Relaxed crystal structures

Mg3Sc2O6 (C2/m), relaxed in HSE06:
{"group": "C2/m", "cell": {"a": 5.311, "b": 9.085, "c": 5.259, "beta": 110.38}, "sites": [["Sc", "4g", 0, 0.17, 0], ["Mg", "2c", 0, 0, 0.5], ["Mg", "4h", 0, 0.6577, 0.5], ["O", "4i", 0.2282, 0, 0.2694], ["O", "8j", 0.2702, 0.3179, 0.2551]]}

Mg2Sn3O8 (P4332), relaxed in HSE06:
{"group": "P4_332", "cell": {"a": 8.702}, "sites": [["Mg", "8c", -0.0103, -0.0103, -0.0103], ["Sn", "12d", 0.125, 0.3585, 0.8915], ["O", "8c", 0.3949, 0.3949, 0.3949], ["O", "24e", 0.1185, 0.1416, 0.3907]]}

Mg3(AsO4)2 (P4332), relaxed in HSE06:
{"group": "P4_332", "cell": {"a": 8.243}, "sites": [["As", "8c", -0.011, -0.011, -0.011], ["Mg", "12d", 0.125, 0.3553, 0.8947], ["O", "8c", 0.3823, 0.3823, 0.3823], ["O", "24e", 0.1368, 0.1467, 0.3759]]}

Mg2Ge3O8 (R-3m), relaxed in HSE06:
{"group": "R-3m", "cell": {"a": 5.644, "c": 14.426}, "sites": [["Mg", "6c", 0, 0, 0.3522], ["Ge", "9d", 0.5, 0, 0.5], ["O", "6c", 0, 0, 0.0987], ["O", "18h", 0.154, 0.846, 0.2401]]}

Mg2Ge3O8 (Pmn21), relaxed in HSE06:
{"group": "Pmn2_1", "cell": {"a": 5.777, "b": 4.878, "c": 9.449}, "sites": [["Mg", "2a", 0, 0.1755, 0], ["Mg", "2a", 0, 0.1882, 0.4012], ["Ge", "2a", 0, 0.8149, 0.6828], ["Ge", "4b", 0.2361, 0.6764, 0.1837], ["O", "2a", 0, 0.1474, 0.7901], ["O", "2a", 0, 0.4815, 0.5763], ["O", "2a", 0, 0.5496, 0.069], ["O", "2a", 0, 0.8266, 0.2912], ["O", "4b", 0.219, 0.0103, 0.5688], ["O", "4b", 0.2352, 0.6451, 0.7837]]}
